Relaxed structures from a DFT study of a Si dangling bond (backed by two Si and one O) near the interface of HfO2 on Si(001)

They can include metastable forms and reference structures, such as a clean host or a free molecule. Learned potentials proposed many of the starting structures, and made any amorphous part.

A reaction's end (H4Hf39O90Si104, charge +1, net moment 1 μB), relaxed in r2SCAN:
237
Lattice="10.8885 0 0 0 10.8885 0 -0.3885 -0.5417 31.6355" pbc="T T T"
O 6.626 9.674 0.04
O 1.424 9.423 0.195
O 1.258 4.244 0.376
Si 7.714 8.434 0.401
Si 0.201 10.508 0.403
Si 5.561 10.851 0.537
Si 2.438 3.084 0.58
Si 10.717 4.955 0.561
Si 5.913 4.98 0.717
Si 2.553 8.348 0.68
Si 7.529 3.189 0.789
H 0.335 6.391 1.127
Si 1.264 1.34 1.704
Si 9.411 9.495 1.732
Si 4.066 4.095 1.919
Si 6.753 6.826 1.885
Si 4.069 9.611 1.899
Si 6.684 1.394 1.995
Si 9.314 3.996 2.075
Si 1.412 6.974 2.156
Si 8.128 -0.011 3.196
Si 2.615 0.062 3.195
Si 10.798 2.599 3.226
Si 5.351 8.154 3.237
Si 5.293 2.701 3.348
Si 2.69 5.404 3.303
Si 8.091 5.542 3.341
Si 10.698 8.232 3.291
Si 9.432 1.314 4.63
Si 1.248 4.037 4.579
Si 6.688 4.114 4.628
Si 3.979 6.84 4.642
Si 6.731 9.531 4.565
Si 1.244 9.589 4.585
Si 3.934 1.352 4.665
Si 9.449 6.838 4.703
Si 5.347 -0.022 5.946
Si 10.777 -0.005 6.005
Si 2.587 2.722 5.999
Si 8.057 2.716 5.95
Si 10.814 5.423 5.97
Si 5.324 5.457 5.997
Si 2.582 8.191 5.954
Si 8.046 8.196 5.991
Si 1.23 1.368 7.349
Si 6.688 1.352 7.32
Si 9.421 4.074 7.306
Si 1.257 6.801 7.34
Si 6.689 6.827 7.334
Si 3.97 9.524 7.306
Si 3.957 4.087 7.352
Si 9.407 9.527 7.363
Si 8.06 5.447 8.647
Si 2.607 -0.006 8.656
Si 8.034 -0.003 8.708
Si 5.322 2.706 8.689
Si 10.759 2.728 8.69
Si 2.603 5.443 8.72
Si 10.758 8.145 8.699
Si 5.304 8.16 8.681
Si 3.932 1.342 10.04
Si 9.403 1.373 10.044
Si 6.702 4.101 10.003
Si 1.257 9.521 10.016
Si 1.222 4.07 10.069
Si 3.978 6.8 10.068
Si 9.396 6.773 10.055
Si 6.644 9.515 10.054
Si -0.094 0.008 11.36
Si 5.262 -0.02 11.409
Si 2.579 2.692 11.421
Si 8.052 2.765 11.372
Si -0.134 5.426 11.435
Si 5.342 5.411 11.4
Si 7.979 8.102 11.387
Si 2.598 8.167 11.392
Si 6.611 1.445 12.648
Si 9.387 9.511 12.603
Si 3.97 4.049 12.747
Si 1.273 6.786 12.748
Si 1.224 1.339 12.814
Si 9.394 4.072 12.817
Si 6.654 6.74 12.829
Si 3.912 9.5 12.811
Si 8.011 0.055 13.821
Si 10.713 8.16 13.972
Si 2.672 5.424 14.114
Si 2.566 -0.02 14.209
Si -0.104 2.734 14.187
Si 5.296 2.705 14.154
Si 8.018 5.374 14.225
Si 5.24 8.09 14.158
Si 6.701 9.603 15.157
Si 9.254 1.332 15.312
Si 9.489 6.774 15.418
Si 1.143 9.429 15.441
Si 1.331 4.1 15.528
Si 3.981 1.313 15.579
Si 6.616 4.026 15.628
Si 3.941 6.735 15.657
Si 8.12 8.338 16.433
Si 10.336 10.603 16.549
Si 0.355 5.875 16.72
Si 1.998 7.628 16.671
Si 5.564 -0.016 16.755
Si 7.695 2.29 16.808
Si 2.921 2.966 16.903
Si 5.151 5.203 17.109
O 9.189 9.484 17.193
O 6.65 1.101 17.343
O 6.981 7.643 17.321
O 4.037 4.022 17.587
O 10.581 0.436 18.011
H 8.397 2.831 17.998
O 5 9.88 17.956
H 2.159 8.062 18.075
O -0.011 5.42 18.226
O 2.363 2.326 18.304
O 5.738 5.758 18.537
Hf 5.959 7.991 19.019
Hf 9.217 10.223 19.281
Hf 0.977 1.39 19.445
O 7.697 8.984 19.394
O 1.646 10.28 19.517
O 3.887 7.863 19.559
Hf 3.647 9.973 19.677
O 10.557 2.832 19.772
O 8.549 6.149 19.817
O 8.068 0.885 19.859
O 4.305 1.035 19.921
Hf 10.084 4.852 19.943
O 5.949 3.001 19.989
Hf 3.922 3.146 20.17
O 10.098 8.727 20.267
Hf 6.798 4.947 20.413
O 2.454 4.53 20.467
O 8.473 3.768 20.625
O 5.455 9.698 20.602
Hf 6.227 0.862 20.74
O 6.494 7.131 20.744
O 10.466 0.366 20.766
O 4.786 5.039 21.03
O 2.066 1.946 21.059
Hf 3.304 6.585 21.106
Hf 8.369 7.837 21.142
Hf 9.178 2.003 21.348
Hf 0.83 9.557 21.441
O 0.318 5.262 21.516
O 1.488 7.625 21.557
O 2.919 10.054 21.612
O 7.574 9.901 21.874
O 7.271 1.936 22.137
O 4.049 2.844 22.22
Hf 1.627 3.785 22.253
O 4.375 7.643 22.304
O 9.098 6.326 22.384
O -0.256 2.807 22.538
O 6.865 4.938 22.465
O 5.226 0.442 22.622
Hf 3.186 0.857 22.706
Hf 5.661 9.075 22.715
O 10.128 8.713 22.807
O 3.012 5.396 22.911
Hf 0.12 6.745 22.967
Hf 4.999 4.491 23.202
O 7.385 7.959 23.235
O 1.02 -0.304 23.254
O 9.178 0.76 23.365
O 2.008 2.225 23.653
Hf 8.585 9.744 23.684
Hf 0.177 1.449 24.05
Hf 6.745 1.476 24.035
O 0.822 5.015 24.02
Hf 7.781 6.007 23.98
O 1.597 7.684 24.323
O 6.055 3.263 24.394
O 6.619 10.342 24.446
O 3.261 -0.283 24.455
O 5.662 5.98 24.488
O 4.927 8.554 24.724
O 9.883 6.643 24.801
Hf 2.586 5.938 24.913
O 3.625 4.175 25.063
O 8.503 4.409 25.144
Hf 1.611 9.548 25.192
O 5.059 1.349 25.519
O 0.203 2.825 25.506
O 7.958 1.491 25.713
Hf 10.456 4.765 25.702
O 8.828 9.589 25.673
O 0.681 0.365 25.769
O 7.586 6.996 25.848
Hf 4.788 10.265 25.816
Hf 5.608 7.23 26.088
Hf 4.284 2.944 26.421
O 1.355 5.565 26.496
O 3.596 6.764 26.489
Hf 9.357 7.746 26.53
Hf 7.68 3.294 26.735
O 0.311 8.671 26.712
O 3.045 9.4 26.699
O 5.819 4.198 26.865
O 6.183 9.189 27.025
Hf 7.957 -0.119 27.243
Hf 0.407 1.788 27.319
O 2.414 2.667 27.337
O 9.673 3.324 27.29
O 9.851 5.952 27.448
O 9.768 0.449 27.849
O 4.416 0.335 27.888
O 7.036 1.725 27.94
Hf 2.185 6.578 28.065
O 5.993 6.762 28.143
O 8.845 8.851 28.194
O 1.381 0.17 28.509
O 7.744 4.345 28.643
Hf 3.046 9.86 28.629
O 4.642 2.952 28.742
O 3.559 5.284 28.735
Hf -0.138 9.678 28.661
Hf 5.764 4.887 28.843
Hf 9.954 4.551 28.922
O 1.614 8.383 28.96
O 6.939 -0.409 29.118
O 0.424 2.921 29.07
Hf 5.582 1.164 29.22
Hf 2.399 3.588 29.152
O 1.066 5.312 29.169
Hf 6.4 8.517 29.165
O 4.455 8.698 29.416
O 7.528 7.415 30.506
O 10.219 10.191 30.52
O 2.694 2.421 30.739
O 5.418 4.826 30.79
O 4.714 0.276 30.862
O 9.603 4.87 30.869
H 7.452 2.279 30.985

A reaction's end (H4Hf39O90Si104, charge +1, net moment 1 μB), relaxed in r2SCAN:
237
Lattice="10.8885 0 0 0 10.8885 0 -0.3885 -0.5417 31.6355" pbc="T T T"
O 1.429 9.402 0.205
O 6.567 9.672 0.228
O 1.223 4.147 0.284
Si 7.695 8.436 0.445
Si 0.202 10.487 0.407
Si 5.75 0.14 0.531
Si 2.431 3.062 0.548
Si 10.876 5.166 0.64
Si 5.893 4.957 0.716
Si 2.414 8.198 0.701
Si 7.548 3.204 0.799
H 4.362 10.387 1.069
Si 1.262 1.32 1.702
Si 9.406 9.484 1.743
Si 4.029 4.098 1.914
Si 6.756 6.787 1.89
Si 9.367 4.044 2
Si 1.153 6.72 1.965
Si 6.731 1.459 2.11
Si 3.804 9.334 2.161
Si 8.149 -0.026 3.231
Si 10.786 2.614 3.199
Si 10.687 8.153 3.238
Si 2.526 0.051 3.282
Si 2.644 5.445 3.264
Si 8.094 5.492 3.337
Si 5.398 8.091 3.305
Si 5.24 2.722 3.376
Si 9.446 1.325 4.636
Si 1.254 4.035 4.561
Si 6.671 4.106 4.644
Si 1.172 9.519 4.603
Si 6.735 9.533 4.596
Si 3.915 1.335 4.69
Si 3.949 6.799 4.659
Si 9.426 6.819 4.695
Si 5.333 -0.033 5.967
Si 10.747 -0.031 6.018
Si 2.565 2.716 6.006
Si 8.046 2.704 5.956
Si 5.305 5.437 6.017
Si 10.803 5.407 5.958
Si 2.564 8.17 5.964
Si 8.04 8.175 6.004
Si 1.215 1.346 7.349
Si 6.68 1.342 7.332
Si 9.412 4.066 7.305
Si 1.24 6.778 7.345
Si 6.672 6.813 7.343
Si 3.951 9.507 7.314
Si 3.939 4.067 7.366
Si 9.384 9.513 7.382
Si 8.051 5.435 8.65
Si 2.595 -0.016 8.663
Si 8.016 -0.017 8.724
Si 5.311 2.693 8.699
Si 10.745 2.712 8.688
Si 2.587 5.428 8.729
Si 5.29 8.148 8.688
Si 10.748 8.131 8.705
Si 3.921 1.329 10.048
Si 9.392 1.363 10.049
Si 6.693 4.091 10.007
Si 1.246 9.509 10.021
Si 1.207 4.054 10.073
Si 3.964 6.787 10.073
Si 9.384 6.762 10.06
Si 6.626 9.502 10.064
Si -0.103 -0.001 11.363
Si 5.25 -0.03 11.418
Si 2.568 2.682 11.425
Si 8.043 2.757 11.376
Si 5.332 5.402 11.403
Si 10.744 5.414 11.438
Si 7.969 8.092 11.392
Si 2.588 8.157 11.396
Si 9.378 9.502 12.606
Si 6.601 1.437 12.65
Si 3.961 4.04 12.748
Si 1.263 6.776 12.75
Si 1.215 1.329 12.818
Si 9.385 4.064 12.821
Si 6.644 6.731 12.833
Si 3.901 9.49 12.817
Si 8.004 0.05 13.821
Si 10.707 8.152 13.973
Si 2.666 5.417 14.114
Si 2.559 -0.027 14.213
Si -0.11 2.728 14.189
Si 5.288 2.7 14.154
Si 8.01 5.367 14.227
Si 5.233 8.084 14.162
Si 6.695 9.598 15.157
Si 9.247 1.327 15.312
Si 9.482 6.768 15.418
Si 1.136 9.422 15.443
Si 1.326 4.095 15.528
Si 3.975 1.309 15.58
Si 6.609 4.021 15.629
Si 3.933 6.729 15.658
Si 8.116 8.336 16.431
Si 10.331 10.599 16.547
Si 0.349 5.871 16.718
Si 1.991 7.622 16.672
Si 5.561 -0.017 16.753
Si 7.69 2.287 16.809
Si 2.919 2.965 16.901
Si 5.148 5.201 17.11
O 9.185 9.482 17.192
O 6.645 1.098 17.345
O 6.977 7.64 17.319
O 4.036 4.018 17.594
O 10.577 0.434 18.008
H 8.392 2.83 17.997
O 4.997 9.879 17.953
H 2.154 8.053 18.078
O -0.013 5.417 18.224
O 2.363 2.327 18.305
O 5.738 5.758 18.535
Hf 5.959 7.995 19.016
Hf 9.214 10.224 19.279
Hf 0.973 1.388 19.44
O 7.699 8.982 19.388
O 1.646 10.28 19.513
O 3.887 7.869 19.552
Hf 3.647 9.977 19.672
O 10.556 2.832 19.767
O 8.55 6.151 19.814
O 8.067 0.888 19.855
O 4.298 1.041 19.917
Hf 10.084 4.852 19.941
O 5.946 3.002 19.986
Hf 3.914 3.153 20.15
O 10.101 8.729 20.262
Hf 6.8 4.952 20.405
O 2.452 4.537 20.456
O 8.472 3.768 20.616
O 5.459 9.708 20.593
Hf 6.223 0.882 20.732
O 6.496 7.138 20.743
O 10.466 0.367 20.764
O 4.786 5.045 21.017
O 2.061 1.95 21.052
Hf 3.301 6.589 21.094
Hf 8.374 7.839 21.14
Hf 9.181 2.005 21.343
Hf 0.83 9.558 21.438
O 0.32 5.262 21.514
O 1.488 7.627 21.548
O 2.918 10.059 21.609
O 7.587 9.891 21.864
O 7.277 1.942 22.132
O 4.038 2.857 22.203
Hf 1.631 3.787 22.248
O 4.377 7.647 22.29
O 9.103 6.326 22.383
O -0.254 2.81 22.535
O 6.869 4.943 22.455
O 5.232 0.452 22.614
Hf 3.194 0.868 22.692
Hf 5.669 9.075 22.695
O 10.131 8.71 22.8
O 3.009 5.406 22.899
Hf 0.125 6.744 22.963
Hf 4.997 4.501 23.182
O 7.391 7.959 23.236
O 1.014 -0.305 23.256
O 9.178 0.764 23.364
O 2.01 2.227 23.648
Hf 8.59 9.745 23.677
Hf 6.769 1.49 24.037
O 0.827 5.018 24.02
Hf 7.789 6.004 23.977
Hf 0.178 1.456 24.051
O 1.601 7.694 24.313
O 3.268 -0.261 24.448
O 6.035 3.265 24.367
O 6.631 10.356 24.435
O 5.671 5.985 24.472
O 4.936 8.564 24.7
O 9.894 6.644 24.805
Hf 2.589 5.95 24.899
O 3.632 4.192 25.05
O 8.515 4.412 25.148
Hf 1.615 9.561 25.177
O 5.091 1.36 25.528
O 0.207 2.834 25.506
O 7.981 1.514 25.713
Hf 10.469 4.774 25.719
O 8.84 9.594 25.667
O 0.697 0.379 25.769
O 7.597 6.997 25.848
Hf 4.803 10.277 25.792
Hf 5.614 7.236 26.061
Hf 4.31 2.968 26.402
O 1.367 5.576 26.49
O 3.608 6.771 26.474
Hf 9.372 7.744 26.528
O 0.321 8.684 26.702
O 3.062 9.398 26.673
Hf 7.727 3.315 26.762
O 5.858 4.206 26.856
O 6.19 9.191 26.999
Hf 7.991 -0.111 27.232
Hf 0.427 1.81 27.321
O 2.435 2.679 27.333
O 9.707 3.358 27.311
O 9.87 5.969 27.477
O 9.794 0.457 27.848
O 4.433 0.343 27.875
O 7.1 1.739 27.949
Hf 2.206 6.574 28.055
O 5.983 6.767 28.123
O 8.857 8.861 28.186
O 1.4 0.174 28.508
Hf 3.053 9.866 28.59
O 4.671 2.966 28.712
O 7.764 4.362 28.677
O 3.584 5.284 28.722
Hf -0.122 9.681 28.656
Hf 5.777 4.893 28.842
O 1.64 8.383 28.942
Hf 9.992 4.582 28.987
O 6.958 -0.408 29.1
O 0.448 2.928 29.075
Hf 6.404 8.524 29.106
Hf 5.622 1.192 29.174
Hf 2.421 3.583 29.159
O 1.106 5.312 29.166
O 4.489 8.777 29.447
O 7.465 7.489 30.527
O 10.237 10.174 30.518
O 2.737 2.385 30.724
O 5.415 4.81 30.787
O 4.853 0.398 30.883
O 9.737 5.047 30.914
H 7.41 2.217 31.004

A reaction's end (H4Hf39O90Si104, charge +1, net moment 1 μB), relaxed in r2SCAN:
237
Lattice="10.8885 0 0 0 10.8885 0 -0.3885 -0.5417 31.6355" pbc="T T T"
O 6.599 9.647 0.02
O 1.499 9.609 0.106
O 1.277 4.277 0.373
Si 7.713 8.429 0.384
Si 0.191 10.582 0.369
Si 5.524 10.817 0.516
Si 2.426 3.112 0.573
Si 10.826 5.182 0.617
Si 2.493 8.387 0.56
Si 5.94 4.974 0.713
Si 7.555 3.182 0.762
Si 1.256 1.373 1.699
Si 0.959 7.015 1.681
Si 9.409 9.517 1.698
Si 6.685 1.375 1.95
Si 4.114 4.038 1.909
Si 6.769 6.818 1.881
Si 4.026 9.563 1.876
Si 9.356 4.043 1.994
H 2.087 6.169 2.388
Si 2.602 0.05 3.164
Si 8.126 -0.006 3.168
Si 10.778 2.624 3.193
Si 5.357 8.149 3.213
Si 5.32 2.651 3.347
Si 8.095 5.505 3.32
Si 10.659 8.225 3.255
Si 2.877 5.253 3.455
Si 6.734 9.53 4.543
Si 1.24 9.561 4.54
Si 3.927 1.325 4.647
Si 9.435 1.317 4.604
Si 1.227 4.019 4.583
Si 6.695 4.093 4.617
Si 9.432 6.821 4.679
Si 4.023 6.861 4.67
Si 5.347 -0.035 5.934
Si 8.063 2.703 5.942
Si 2.571 8.186 5.944
Si 10.776 -0.026 5.969
Si 2.594 2.704 5.991
Si 5.344 5.433 6.004
Si 10.811 5.432 5.963
Si 8.044 8.188 5.973
Si 1.224 1.346 7.329
Si 6.686 1.343 7.309
Si 3.956 4.075 7.348
Si 9.425 4.066 7.295
Si 1.257 6.796 7.337
Si 6.699 6.821 7.331
Si 3.969 9.514 7.296
Si 9.406 9.521 7.344
Si 2.608 -0.014 8.646
Si 8.068 5.438 8.642
Si 8.033 -0.013 8.696
Si 5.324 2.695 8.684
Si 10.761 2.715 8.676
Si 2.602 5.434 8.714
Si 5.302 8.149 8.673
Si 10.756 8.143 8.69
Si 3.931 1.334 10.034
Si 9.402 1.365 10.034
Si 6.703 4.094 9.996
Si 9.399 6.768 10.05
Si 1.256 9.516 10.008
Si 6.643 9.506 10.044
Si 1.222 4.059 10.061
Si 3.977 6.79 10.063
Si -0.095 0.003 11.354
Si 5.262 -0.028 11.402
Si 2.579 2.684 11.415
Si 8.053 2.758 11.365
Si -0.132 5.418 11.429
Si 5.342 5.404 11.395
Si 7.979 8.096 11.38
Si 2.596 8.16 11.385
Si 6.61 1.438 12.643
Si 9.386 9.505 12.598
Si 3.97 4.042 12.742
Si 1.273 6.78 12.743
Si 1.223 1.333 12.81
Si 9.394 4.067 12.812
Si 6.654 6.735 12.824
Si 3.911 9.494 12.806
Si 8.01 0.049 13.818
Si 10.712 8.155 13.969
Si 5.295 2.7 14.15
Si 2.672 5.418 14.11
Si 2.566 -0.026 14.206
Si -0.104 2.729 14.183
Si 8.018 5.37 14.221
Si 5.24 8.085 14.154
Si 6.699 9.599 15.156
Si 9.254 1.327 15.31
Si 9.486 6.771 15.416
Si 1.14 9.425 15.439
Si 1.329 4.097 15.525
Si 3.979 1.309 15.576
Si 6.615 4.024 15.624
Si 3.94 6.73 15.652
Si 8.118 8.337 16.435
Si 10.335 10.6 16.553
Si 0.352 5.872 16.72
Si 1.997 7.623 16.668
Si 5.563 -0.017 16.754
Si 7.695 2.288 16.805
Si 2.919 2.963 16.901
Si 5.15 5.202 17.109
O 9.187 9.482 17.194
O 6.65 1.099 17.337
O 6.979 7.644 17.323
O 4.036 4.02 17.581
O 10.578 0.434 18.012
H 8.397 2.829 17.994
O 4.998 9.883 17.956
H 2.165 8.057 18.072
O -0.015 5.418 18.225
O 2.357 2.324 18.299
O 5.735 5.758 18.536
Hf 5.957 7.994 19.023
Hf 9.214 10.227 19.287
Hf 0.975 1.393 19.45
O 7.695 8.987 19.397
O 1.645 10.283 19.522
O 3.886 7.87 19.561
Hf 3.647 9.981 19.684
O 10.555 2.834 19.773
O 8.551 6.152 19.824
O 8.065 0.889 19.864
O 4.305 1.042 19.923
Hf 10.085 4.855 19.949
O 5.948 3.006 19.999
Hf 3.92 3.152 20.179
O 10.094 8.733 20.276
Hf 6.799 4.95 20.421
O 2.451 4.537 20.469
O 8.474 3.772 20.632
O 5.454 9.704 20.607
Hf 6.225 0.868 20.75
O 6.493 7.132 20.744
O 10.464 0.37 20.77
O 4.784 5.046 21.033
O 2.063 1.951 21.062
Hf 3.302 6.594 21.111
Hf 8.366 7.841 21.15
Hf 9.178 2.006 21.356
O 0.316 5.268 21.523
Hf 0.828 9.563 21.451
O 1.486 7.632 21.562
O 2.918 10.061 21.618
O 7.573 9.906 21.879
O 7.273 1.939 22.148
O 4.038 2.856 22.224
Hf 1.627 3.793 22.26
O 4.377 7.649 22.308
O 9.098 6.334 22.394
O -0.256 2.814 22.543
O 6.865 4.942 22.472
O 5.222 0.453 22.628
Hf 3.182 0.864 22.715
Hf 5.66 9.085 22.724
O 10.129 8.721 22.816
O 3.006 5.408 22.915
Hf 0.12 6.751 22.976
Hf 4.994 4.504 23.205
O 7.383 7.964 23.238
O 1.021 -0.291 23.261
O 9.181 0.765 23.374
O 2.007 2.235 23.66
Hf 8.583 9.75 23.692
Hf 6.746 1.485 24.05
O 0.821 5.024 24.031
Hf 7.784 6.01 23.991
Hf 0.175 1.46 24.062
O 1.595 7.699 24.329
O 6.025 3.263 24.39
O 6.619 10.351 24.449
O 3.262 -0.271 24.465
O 5.668 5.987 24.492
O 4.926 8.564 24.729
O 9.885 6.649 24.813
Hf 2.583 5.954 24.918
O 3.625 4.195 25.07
O 8.502 4.414 25.164
Hf 1.61 9.562 25.204
O 5.067 1.352 25.54
O 0.203 2.84 25.516
O 7.959 1.503 25.726
Hf 10.459 4.779 25.724
O 8.823 9.598 25.68
O 0.69 0.383 25.779
O 7.591 7.009 25.85
Hf 4.781 10.272 25.83
Hf 5.613 7.238 26.089
Hf 4.3 2.962 26.419
O 1.358 5.59 26.507
O 3.601 6.782 26.488
Hf 9.359 7.753 26.541
O 0.306 8.693 26.713
O 3.037 9.42 26.717
Hf 7.707 3.297 26.772
O 5.844 4.201 26.872
O 6.181 9.193 27.031
Hf 7.959 -0.116 27.254
Hf 0.415 1.808 27.332
O 2.426 2.68 27.341
O 9.692 3.345 27.315
O 9.853 5.967 27.473
O 9.772 0.464 27.843
O 4.423 0.334 27.903
O 7.045 1.725 27.961
Hf 2.207 6.598 28.072
O 6.007 6.76 28.138
O 8.845 8.868 28.198
O 1.38 0.186 28.528
O 4.655 2.957 28.745
O 7.756 4.346 28.678
O 3.579 5.291 28.724
Hf -0.139 9.697 28.663
Hf 3.048 9.876 28.656
Hf 5.777 4.892 28.849
Hf 9.979 4.577 28.967
O 1.605 8.399 28.961
O 6.93 -0.412 29.13
O 0.442 2.937 29.087
Hf 5.585 1.168 29.233
Hf 2.416 3.602 29.156
O 1.094 5.327 29.173
Hf 6.387 8.515 29.164
O 4.435 8.659 29.398
O 7.526 7.406 30.493
O 10.154 10.242 30.504
O 4.665 0.228 30.834
O 2.721 2.44 30.75
O 5.4 4.83 30.795
H 7.423 2.271 30.945
O 9.671 4.991 30.891

A reaction's end (H4Hf39O90Si104, charge +1, net moment 1 μB), relaxed in r2SCAN:
237
Lattice="10.8885 0 0 0 10.8885 0 -0.3885 -0.5417 31.6355" pbc="T T T"
O 1.337 9.349 0.159
O 1.196 4.145 0.277
Si 7.645 8.383 0.377
Si 0.165 10.477 0.394
Si 5.37 10.715 0.423
Si 2.412 3.071 0.533
Si 10.872 5.187 0.644
Si 7.455 3.178 0.727
Si 5.836 4.97 0.714
Si 2.401 8.217 0.676
Si 1.241 1.312 1.667
Si 9.333 9.475 1.687
Si 6.544 1.339 1.837
Si 9.308 4.024 1.92
Si 3.982 4.102 1.919
Si 6.701 6.792 1.887
Si 3.936 9.5 1.868
Si 1.147 6.746 1.958
Si 8.02 -0.021 3.103
Si 10.733 2.6 3.136
Si 2.556 0.014 3.164
Si 5.288 8.123 3.218
Si 10.634 8.15 3.192
Si 5.225 2.658 3.277
Si 2.592 5.441 3.261
Si 8.055 5.47 3.288
Si 9.361 1.302 4.53
Si 1.196 4.014 4.517
Si 1.163 9.521 4.508
Si 6.671 9.514 4.516
Si 3.879 1.314 4.614
Si 6.633 4.062 4.566
Si 3.917 6.804 4.61
Si 9.388 6.803 4.643
Si 5.295 -0.043 5.911
Si 10.705 -0.039 5.918
Si 2.53 2.694 5.944
Si 8.011 2.686 5.9
Si 5.273 5.416 5.945
Si 10.763 5.397 5.92
Si 2.523 8.168 5.913
Si 7.992 8.168 5.938
Si 1.168 1.331 7.277
Si 6.645 1.328 7.277
Si 9.374 4.05 7.256
Si 3.904 4.054 7.3
Si 1.207 6.772 7.293
Si 6.638 6.795 7.279
Si 3.914 9.5 7.262
Si 9.355 9.503 7.305
Si 2.554 -0.024 8.615
Si 10.716 2.701 8.643
Si 8.017 5.426 8.609
Si 5.258 8.135 8.639
Si 7.992 -0.026 8.673
Si 5.279 2.687 8.652
Si 2.56 5.418 8.682
Si 10.715 8.128 8.658
Si 3.888 1.324 9.997
Si 9.366 1.352 10.004
Si 1.183 4.045 10.026
Si 6.659 4.082 9.965
Si 3.937 6.777 10.027
Si 9.356 6.755 10.013
Si 1.214 9.502 9.979
Si 6.603 9.491 10.011
Si -0.129 -0.007 11.338
Si 8.018 2.751 11.345
Si 5.227 -0.036 11.38
Si 2.546 2.676 11.397
Si 5.307 5.399 11.377
Si 10.722 5.41 11.406
Si 7.946 8.089 11.362
Si 2.563 8.151 11.364
Si 6.581 1.428 12.618
Si 9.359 9.492 12.581
Si 3.941 4.033 12.719
Si 1.245 6.767 12.718
Si 1.195 1.323 12.789
Si 9.365 4.06 12.789
Si 6.626 6.728 12.802
Si 3.881 9.486 12.781
Si 7.99 0.045 13.82
Si 10.692 8.149 13.965
Si 5.278 2.698 14.14
Si 2.648 5.413 14.102
Si 5.216 8.084 14.145
Si 2.542 -0.032 14.196
Si -0.129 2.725 14.171
Si 7.994 5.369 14.212
Si 6.671 9.597 15.145
Si 9.239 1.326 15.307
Si 9.465 6.767 15.408
Si 1.121 9.42 15.434
Si 1.304 4.093 15.508
Si 3.963 1.307 15.551
Si 6.596 4.026 15.612
Si 3.922 6.727 15.64
Si 8.103 8.347 16.45
Si 10.324 10.603 16.567
Si 0.336 5.87 16.73
Si 1.987 7.625 16.67
Si 5.549 -0.014 16.761
Si 7.684 2.297 16.803
Si 2.905 2.962 16.895
Si 5.14 5.206 17.115
O 9.172 9.487 17.191
O 6.635 1.109 17.321
O 6.961 7.649 17.321
O 4.022 4.021 17.549
O 10.582 0.424 18.025
H 8.381 2.838 17.994
O 4.992 9.891 17.954
H 2.175 8.053 18.073
O -0.014 5.41 18.231
O 2.336 2.307 18.269
O 5.726 5.757 18.537
Hf 5.97 7.996 19.055
Hf 9.225 10.232 19.319
O 7.719 8.976 19.396
Hf 0.995 1.398 19.476
O 1.667 10.292 19.539
O 3.905 7.886 19.576
Hf 3.67 9.999 19.712
O 10.571 2.838 19.783
O 8.574 6.145 19.84
O 8.082 0.901 19.878
O 4.335 1.058 19.926
O 5.981 3.014 20.027
Hf 10.111 4.856 19.983
Hf 3.952 3.165 20.238
O 10.116 8.74 20.302
O 2.485 4.551 20.488
Hf 6.833 4.949 20.459
O 5.492 9.715 20.611
O 8.508 3.775 20.675
O 10.483 0.376 20.786
Hf 6.248 0.882 20.778
O 6.52 7.124 20.753
O 2.093 1.968 21.072
O 4.818 5.054 21.064
Hf 3.334 6.612 21.144
Hf 8.389 7.85 21.176
Hf 9.207 2.005 21.395
O 0.352 5.28 21.547
Hf 0.857 9.577 21.482
O 1.523 7.645 21.58
O 2.951 10.067 21.635
O 7.63 9.9 21.876
O 7.303 1.936 22.186
O 4.061 2.869 22.256
Hf 1.661 3.812 22.294
O 4.42 7.668 22.328
O 9.142 6.35 22.411
O 6.906 4.941 22.502
O 5.242 0.453 22.643
O -0.222 2.828 22.56
Hf 3.197 0.86 22.758
O 10.185 8.739 22.847
Hf 5.702 9.109 22.758
O 3.038 5.434 22.937
Hf 0.164 6.769 23.005
Hf 5.023 4.531 23.237
O 7.424 7.97 23.244
O 1.078 -0.241 23.262
O 9.227 0.775 23.393
O 2.041 2.262 23.686
Hf 8.624 9.762 23.719
Hf 7.844 6.014 24.021
Hf 0.211 1.482 24.096
Hf 6.786 1.493 24.101
O 0.867 5.044 24.062
O 1.639 7.734 24.346
O 6.003 3.257 24.417
O 6.684 10.358 24.432
O 3.303 -0.253 24.499
O 5.733 6.002 24.514
O 9.938 6.662 24.838
O 4.974 8.596 24.753
Hf 2.622 5.997 24.954
O 3.673 4.245 25.094
O 8.553 4.426 25.212
Hf 1.661 9.578 25.276
O 0.256 2.865 25.545
O 5.129 1.34 25.585
O 8.879 9.623 25.705
O 0.729 0.402 25.799
O 8.005 1.519 25.762
Hf 10.521 4.807 25.771
O 7.657 7.051 25.843
Hf 4.791 10.279 25.898
Hf 5.68 7.262 26.1
Hf 4.388 2.997 26.413
O 1.416 5.663 26.549
O 3.665 6.838 26.491
Hf 9.414 7.776 26.575
O 0.359 8.707 26.741
Hf 7.801 3.297 26.845
O 3.062 9.489 26.791
O 5.942 4.198 26.898
O 6.239 9.206 27.049
Hf 8.019 -0.126 27.309
O 2.514 2.701 27.345
Hf 0.486 1.832 27.367
O 9.778 3.386 27.359
O 9.898 5.996 27.511
O 4.5 0.333 27.937
O 9.827 0.501 27.869
O 7.098 1.708 28.01
Hf 2.334 6.675 28.121
O 6.125 6.741 28.112
O 8.901 8.903 28.217
O 1.441 0.226 28.555
O 7.831 4.33 28.742
O 3.68 5.3 28.684
Hf -0.062 9.726 28.691
O 4.738 2.96 28.765
Hf 3.132 9.936 28.81
Hf 5.863 4.898 28.879
Hf 10.092 4.63 29.021
O 1.653 8.47 29.009
O 0.537 2.983 29.096
O 6.946 -0.433 29.19
Hf 2.513 3.63 29.156
O 1.203 5.376 29.186
Hf 6.38 8.488 29.173
Hf 5.642 1.174 29.274
O 4.4 8.461 29.254
O 7.497 7.358 30.489
O 10.21 10.242 30.518
O 4.439 -0.018 30.653
O 2.787 2.433 30.739
O 5.364 4.866 30.799
H 7.285 2.295 30.886
O 9.77 5.12 30.918
H 2.666 6.995 31.159
O 6.102 9.026 31.587
